Relaxed crystal structures

TiMo2In (P4mm), relaxed in r2SCAN:
{"group": "P4mm", "cell": {"a": 3.276, "c": 6.35}, "sites": [["Ti", "1a", 0, 0, 0], ["Mo", "1a", 0, 0, 0.4411], ["Mo", "1b", 0.5, 0.5, 0.2207], ["In", "1b", 0.5, 0.5, 0.7183]]}

TiMo2In (P42/mmc), relaxed in r2SCAN:
{"group": "P4_2/mmc", "cell": {"a": 5.095, "c": 5.203}, "sites": [["Ti", "2e", 0, 0, 0.25], ["In", "2c", 0, 0.5, 0], ["Mo", "4k", 0.2385, 0.5, 0.5]]}

TiMo2In (Fm-3m), relaxed in r2SCAN:
{"group": "Fm-3m", "cell": {"a": 6.487}, "sites": [["In", "4a", 0, 0, 0], ["Ti", "4b", 0.5, 0.5, 0.5], ["Mo", "8c", 0.25, 0.25, 0.25]]}

TiMo2In (F-43m), relaxed in r2SCAN:
{"group": "F-43m", "cell": {"a": 6.458}, "sites": [["In", "4a", 0, 0, 0], ["Mo", "4b", 0.5, 0.5, 0.5], ["Mo", "4c", 0.25, 0.25, 0.25], ["Ti", "4d", 0.75, 0.75, 0.75]]}

TiMo2In (P4/nmm), relaxed in r2SCAN:
{"group": "P4/nmm", "origin": 2, "cell": {"a": 4.649, "c": 6.31}, "sites": [["In", "2a", 0.75, 0.25, 0], ["Mo", "2b", 0.75, 0.25, 0.5], ["Ti", "2c", 0.25, 0.25, 0.2727], ["Mo", "2c", 0.25, 0.25, 0.7144]]}

TiMo2In (P4/nmm), relaxed in r2SCAN:
{"group": "P4/nmm", "origin": 2, "cell": {"a": 3.14, "c": 148.253}, "sites": [["In", "2c", 0.25, 0.25, 0.0089], ["In", "2c", 0.25, 0.25, 0.9733], ["In", "2c", 0.25, 0.25, 0.0447], ["In", "2c", 0.25, 0.25, 0.9374], ["In", "2c", 0.25, 0.25, 0.0803], ["In", "2c", 0.25, 0.25, 0.9018], ["In", "2c", 0.25, 0.25, 0.1161], ["In", "2c", 0.25, 0.25, 0.8664], ["In", "2c", 0.25, 0.25, 0.152], ["In", "2c", 0.25, 0.25, 0.8301], ["Ti", "2c", 0.25, 0.25, 0.1833], ["Mo", "2c", 0.25, 0.25, 0.8061], ["Mo", "2c", 0.25, 0.25, 0.2039], ["Ti", "2c", 0.25, 0.25, 0.7848], ["Mo", "2c", 0.25, 0.25, 0.2263], ["Mo", "2c", 0.25, 0.25, 0.7638], ["Ti", "2c", 0.25, 0.25, 0.2474], ["Mo", "2c", 0.25, 0.25, 0.7414], ["Mo", "2c", 0.25, 0.25, 0.2685], ["Ti", "2c", 0.25, 0.25, 0.7203], ["Mo", "2c", 0.25, 0.25, 0.2909], ["Mo", "2c", 0.25, 0.25, 0.6992], ["Ti", "2c", 0.25, 0.25, 0.312], ["Mo", "2c", 0.25, 0.25, 0.6768], ["Mo", "2c", 0.25, 0.25, 0.333], ["Ti", "2c", 0.25, 0.25, 0.6558], ["Mo", "2c", 0.25, 0.25, 0.3554], ["Mo", "2c", 0.25, 0.25, 0.6347], ["Ti", "2c", 0.25, 0.25, 0.3765], ["Mo", "2c", 0.25, 0.25, 0.6123], ["Mo", "2c", 0.25, 0.25, 0.3976], ["Ti", "2c", 0.25, 0.25, 0.5912], ["Mo", "2c", 0.25, 0.25, 0.42], ["Mo", "2c", 0.25, 0.25, 0.5702], ["Ti", "2c", 0.25, 0.25, 0.441], ["Mo", "2c", 0.25, 0.25, 0.5478], ["Mo", "2c", 0.25, 0.25, 0.4621], ["Ti", "2c", 0.25, 0.25, 0.5267], ["Mo", "2c", 0.25, 0.25, 0.4844], ["Mo", "2c", 0.25, 0.25, 0.5056]]}

TiMo2In (P4/nmm), relaxed in r2SCAN:
{"group": "P4/nmm", "origin": 2, "cell": {"a": 3.201, "c": 124.948}, "sites": [["In", "2c", 0.25, 0.25, 0.0104], ["In", "2c", 0.25, 0.25, 0.9693], ["In", "2c", 0.25, 0.25, 0.0507], ["In", "2c", 0.25, 0.25, 0.9282], ["In", "2c", 0.25, 0.25, 0.092], ["Ti", "2c", 0.25, 0.25, 0.8924], ["Mo", "2c", 0.25, 0.25, 0.1191], ["Ti", "2c", 0.25, 0.25, 0.8695], ["In", "2c", 0.25, 0.25, 0.1456], ["Ti", "2c", 0.25, 0.25, 0.8393], ["Mo", "2c", 0.25, 0.25, 0.1722], ["Ti", "2c", 0.25, 0.25, 0.8164], ["In", "2c", 0.25, 0.25, 0.1987], ["Ti", "2c", 0.25, 0.25, 0.7862], ["Mo", "2c", 0.25, 0.25, 0.2252], ["Ti", "2c", 0.25, 0.25, 0.7634], ["In", "2c", 0.25, 0.25, 0.2517], ["Ti", "2c", 0.25, 0.25, 0.7332], ["Mo", "2c", 0.25, 0.25, 0.2783], ["Ti", "2c", 0.25, 0.25, 0.7103], ["In", "2c", 0.25, 0.25, 0.3047], ["Ti", "2c", 0.25, 0.25, 0.6804], ["Mo", "2c", 0.25, 0.25, 0.3316], ["Mo", "2c", 0.25, 0.25, 0.6563], ["Mo", "2c", 0.25, 0.25, 0.3566], ["Mo", "2c", 0.25, 0.25, 0.6313], ["Mo", "2c", 0.25, 0.25, 0.3815], ["Mo", "2c", 0.25, 0.25, 0.6062], ["Mo", "2c", 0.25, 0.25, 0.4065], ["Mo", "2c", 0.25, 0.25, 0.5812], ["Mo", "2c", 0.25, 0.25, 0.4314], ["Mo", "2c", 0.25, 0.25, 0.5562], ["Mo", "2c", 0.25, 0.25, 0.4564], ["Mo", "2c", 0.25, 0.25, 0.5313], ["Mo", "2c", 0.25, 0.25, 0.4813], ["Mo", "2c", 0.25, 0.25, 0.5063]]}

TiMo2In (Cmc21), relaxed in r2SCAN:
{"group": "Cmc2_1", "cell": {"a": 3.12, "b": 85.882, "c": 9.544}, "sites": [["In", "4a", 0, 0.0048, 0.563], ["Ti", "4a", 0, 0.5082, 0.8168], ["In", "4a", 0, 0.0288, -0.0026], ["In", "4a", 0, 0.023, 0.3012], ["In", "4a", 0, 0.0372, 0.6918], ["Ti", "4a", 0, 0.5503, 0.1775], ["In", "4a", 0, 0.0572, 0.4263], ["In", "4a", 0, 0.0618, 0.9348], ["Ti", "4a", 0, 0.5682, 0.6751], ["In", "4a", 0, 0.0848, 0.1795], ["In", "4a", 0, 0.0911, 0.5035], ["In", "4a", 0, 0.0931, 0.8364], ["Ti", "4a", 0, 0.6126, 0.0238], ["Ti", "4a", 0, 0.6118, 0.3233], ["Ti", "4a", 0, 0.6141, 0.6656], ["Mo", "4a", 0, 0.1316, 0.1727], ["Mo", "4a", 0, 0.131, 0.5024], ["Mo", "4a", 0, 0.1309, 0.84], ["Mo", "4a", 0, 0.6488, 0.0045], ["Mo", "4a", 0, 0.6488, 0.3399], ["Mo", "4a", 0, 0.6486, 0.6701], ["Mo", "4a", 0, 0.1679, 0.1707], ["Mo", "4a", 0, 0.1679, 0.5065], ["Ti", "4a", 0, 0.1676, 0.8378], ["Mo", "4a", 0, 0.686, 0.0068], ["Mo", "4a", 0, 0.6853, 0.3357], ["Mo", "4a", 0, 0.6858, 0.6704], ["Mo", "4a", 0, 0.2044, 0.1711], ["Ti", "4a", 0, 0.2042, 0.5038], ["Mo", "4a", 0, 0.204, 0.8358], ["Mo", "4a", 0, 0.7223, 0.0006], ["Mo", "4a", 0, 0.7224, 0.3369], ["Mo", "4a", 0, 0.7231, 0.6721], ["Ti", "4a", 0, 0.2407, 0.17], ["Mo", "4a", 0, 0.2405, 0.5003], ["Mo", "4a", 0, 0.2406, 0.8392]]}

TiMo2In (I4/mmm), relaxed in r2SCAN:
{"group": "I4/mmm", "cell": {"a": 3.14, "c": 117.187}, "sites": [["Ti", "4e", 0, 0, 0.0298], ["Ti", "4e", 0, 0, 0.0893], ["Ti", "4e", 0, 0, 0.1225], ["Ti", "4e", 0, 0, 0.2838], ["Mo", "4e", 0, 0, 0.1485], ["Mo", "4e", 0, 0, 0.1754], ["Mo", "4e", 0, 0, 0.2022], ["Mo", "4e", 0, 0, 0.2302], ["Mo", "4e", 0, 0, 0.257], ["Mo", "4e", 0, 0, 0.3106], ["Mo", "4e", 0, 0, 0.3376], ["Mo", "4e", 0, 0, 0.3646], ["In", "4e", 0, 0, 0.3942], ["In", "4e", 0, 0, 0.4281], ["In", "4e", 0, 0, 0.4525], ["In", "4e", 0, 0, 0.4878]]}
